Relaxed crystal structures

Ag2GaAlO4 (P2/c), relaxed in r2SCAN:
{"group": "P2/c", "cell": {"a": 6.397, "b": 5.87, "c": 5.075, "beta": 105.36}, "sites": [["Ga", "2e", 0, 0.127, 0.25], ["Al", "2e", 0, 0.6224, 0.25], ["Ag", "2f", 0.5, 0.3761, 0.25], ["Ag", "2f", 0.5, 0.8736, 0.25], ["O", "4g", 0.1598, 0.1326, 0.6431], ["O", "4g", 0.1575, 0.6176, 0.6299]]}
